Relaxed point defects in TaNb3C4 (Cmmm)

Each is one defect in a periodic cell, named by the atoms that it adds and removes. Nearby atoms may have rearranged, and its site needn't be the most stable one. Unless it was free, the lattice is the bulk crystal's, which may come from another functional.

In in place of one Ta atom (C36InNb27Ta8), relaxed in r2SCAN:
72
Lattice="0 8.9537 -3.1667 0 0 -9.5 -9.4959 4.4769 0" pbc="T T T"
Nb -1.588 6.704 -11.072
C -7.898 8.955 -11.082
C -4.77 8.955 -11.08
Nb -7.91 11.182 -11.08
C -1.62 8.958 -11.031
C -3.163 2.25 -9.5
Nb -6.308 4.477 -9.508
Ta -3.164 4.485 -9.503
Nb -0.004 4.521 -9.498
C -6.335 6.727 -9.5
C -3.169 6.705 -9.497
C -9.494 6.779 -9.499
Nb -3.197 8.948 -9.475
Ta -0.007 8.949 -9.482
Ta -6.331 8.96 -9.505
C -9.494 11.226 -9.504
C -6.33 11.182 -9.499
Nb -4.751 2.242 -7.919
Nb -1.59 2.255 -7.913
C -7.874 4.481 -7.862
C -4.728 4.476 -7.912
C -1.6 4.479 -7.918
Nb -7.908 6.73 -7.909
Nb -4.741 6.711 -7.917
Nb -1.581 6.709 -7.919
C -7.898 8.957 -7.919
C -4.797 8.951 -7.915
C -1.577 8.953 -7.915
Nb -7.916 11.187 -7.916
Nb -3.188 8.956 -6.365
C -3.166 2.249 -6.332
C 0 2.223 -6.337
Nb -6.307 4.474 -6.302
Ta -3.16 4.479 -6.335
Nb 0 4.477 -6.333
C -6.33 6.726 -6.332
C -3.166 6.705 -6.334
C 0 6.73 -6.33
Ta -6.336 8.952 -6.332
C -6.33 11.181 -6.334
Nb -1.58 2.243 -4.75
C -7.919 4.478 -4.751
C -4.699 4.479 -4.752
Nb -1.588 6.701 -4.758
C -1.622 8.95 -4.804
C -4.768 8.955 -4.754
Nb -7.906 11.176 -4.754
Nb -4.748 2.238 -4.75
C -1.598 4.473 -4.748
Nb -7.915 6.722 -4.748
Nb -4.755 6.72 -4.749
C -7.896 8.951 -4.749
Nb -4.745 11.188 -4.748
C -3.166 2.248 -3.168
C -0.002 2.205 -3.163
Ta -9.489 4.481 -3.184
Nb -6.299 4.482 -3.192
Ta -3.165 4.47 -3.162
C -6.327 6.726 -3.169
C -3.161 6.704 -3.167
C -0.002 6.651 -3.167
Nb -9.492 8.91 -3.169
Ta -6.332 8.945 -3.163
Nb -3.188 8.954 -3.158
C -6.333 11.181 -3.166
Nb -1.586 2.249 -1.586
C -7.876 4.473 -1.636
C -4.726 4.475 -1.586
C -1.598 4.475 -1.584
Nb -7.908 6.726 -1.595
Nb -4.748 6.715 -1.583
In 0 0 0

In in place of one Nb atom (C36InNb26Ta9), relaxed in r2SCAN:
72
Lattice="0 8.9537 -3.1667 0 0 -9.5 -9.4959 4.4769 0" pbc="T T T"
Ta -0.022 8.951 -12.66
Nb -1.583 6.715 -11.083
C -7.888 8.952 -11.086
C -4.773 8.955 -11.081
C -1.566 8.956 -11.079
Nb -7.927 11.172 -11.066
Nb -4.737 11.172 -11.077
C 0 2.223 -9.5
C -3.166 2.254 -9.499
In -6.331 4.477 -9.5
Ta -3.144 4.479 -9.506
C -3.167 6.701 -9.499
C -0.005 6.733 -9.498
C -6.329 6.787 -9.5
Nb -9.491 8.963 -9.503
Ta -6.336 8.985 -9.498
Nb -3.168 8.961 -9.509
Ta -0.019 8.952 -9.478
C -6.327 11.198 -9.504
Nb -1.587 2.242 -7.919
C -7.976 4.479 -7.88
C -4.684 4.479 -7.878
C -1.601 4.475 -7.912
Nb -7.929 6.738 -7.908
Nb -4.735 6.736 -7.904
Nb -1.57 6.708 -7.917
C -7.889 8.958 -7.917
C -4.77 8.958 -7.919
C -1.594 8.951 -7.915
Nb -7.913 11.185 -7.919
Nb -4.749 11.188 -7.917
Ta -0.011 8.956 -6.36
C -0.004 2.222 -6.332
C -3.162 2.255 -6.332
Nb -6.338 4.476 -6.29
Ta -3.154 4.474 -6.307
C -6.33 6.728 -6.339
C -3.161 6.699 -6.334
C -0.004 6.731 -6.333
Nb -9.488 8.954 -6.34
Ta -6.331 8.954 -6.333
Nb -3.174 8.954 -6.326
C -6.331 11.179 -6.328
C -4.712 4.478 -4.751
C -1.571 4.48 -4.751
Nb -7.912 6.72 -4.75
C -1.564 8.955 -4.755
Nb -7.927 11.171 -4.763
Nb -4.733 11.17 -4.759
Nb -1.583 2.238 -4.75
C -7.949 4.476 -4.749
Nb -4.748 6.722 -4.748
Nb -1.596 6.722 -4.75
C -7.891 8.95 -4.747
C -4.773 8.95 -4.75
C -0.004 2.222 -3.168
C -3.161 2.255 -3.168
Nb -6.323 4.477 -3.21
Ta -3.147 4.479 -3.189
C -6.334 6.71 -3.163
C -3.16 6.698 -3.169
Nb -9.493 8.947 -3.157
Ta -6.325 8.922 -3.169
Nb -3.17 8.944 -3.164
C -6.333 11.12 -3.167
C -9.494 11.206 -3.167
Nb -1.578 2.235 -1.581
C -7.977 4.475 -1.622
C -4.685 4.475 -1.62
C -1.6 4.475 -1.588
Nb -7.925 6.735 -1.59
Nb -4.734 6.735 -1.6

In in place of one C atom (C35InNb27Ta9), relaxed in r2SCAN:
72
Lattice="0 8.9537 -3.1667 0 0 -9.5 -9.4959 4.4769 0" pbc="T T T"
Nb -4.729 6.711 -11.079
Nb -1.588 6.714 -11.073
C -7.884 8.95 -11.083
C -4.766 8.954 -11.083
C -1.574 8.954 -11.087
Nb -7.907 11.188 -11.088
Nb -4.766 11.198 -11.084
C -3.176 2.248 -9.5
In 0 2.254 -9.501
Nb -6.33 4.492 -9.504
Ta -3.16 4.457 -9.496
Nb -0.003 4.765 -9.493
C -6.32 6.726 -9.499
C -3.165 6.704 -9.498
Ta -6.348 8.94 -9.495
Nb -3.189 8.953 -9.495
C -6.343 11.178 -9.501
C -9.49 11.307 -9.498
C -7.922 4.476 -7.922
C -4.73 4.48 -7.92
C -1.609 4.485 -7.909
Nb -4.732 6.706 -7.925
Nb -1.565 6.734 -7.905
C -4.775 8.946 -7.92
C -7.891 8.962 -7.91
C -1.566 8.959 -7.914
Nb -7.924 11.215 -7.901
Nb -4.729 11.18 -7.918
Nb -1.791 2.236 -7.726
Nb -7.704 6.71 -7.725
Ta -0.001 0.007 -6.344
C 0.001 2.235 -6.329
C -3.243 2.255 -6.274
Nb -6.317 4.468 -6.324
Ta -3.181 4.492 -6.328
Nb 0.001 4.477 -6.348
C -6.255 6.736 -6.274
C -3.152 6.702 -6.337
C 0 6.728 -6.335
Nb -3.178 8.942 -6.339
Ta -6.316 8.969 -6.328
Ta -0.002 8.953 -6.321
C -6.344 11.182 -6.33
Nb -1.595 2.238 -4.753
C -1.602 4.471 -4.754
Nb -1.571 6.691 -4.767
C -7.89 8.949 -4.752
C -1.566 8.941 -4.754
Nb -7.931 11.17 -4.765
C -7.934 4.483 -4.745
C -4.73 4.478 -4.75
Nb -7.901 6.714 -4.749
Nb -4.767 6.728 -4.749
C -4.757 8.963 -4.748
C -0.001 2.215 -3.171
C -3.241 2.253 -3.227
Nb -6.318 4.468 -3.174
Ta -3.181 4.493 -3.174
C -0.005 6.622 -3.167
C -6.253 6.734 -3.226
C -3.152 6.703 -3.165
Nb -9.495 8.951 -3.153
Ta -6.306 8.962 -3.171
Nb -3.149 8.965 -3.173
C -6.332 11.177 -3.168
Ta -9.494 13.148 -3.172
Nb -1.794 2.223 -1.775
Nb -7.701 6.698 -1.772
Nb -4.768 2.248 -1.576
C -7.926 4.464 -1.588
C -4.728 4.475 -1.58
C -1.613 4.474 -1.583
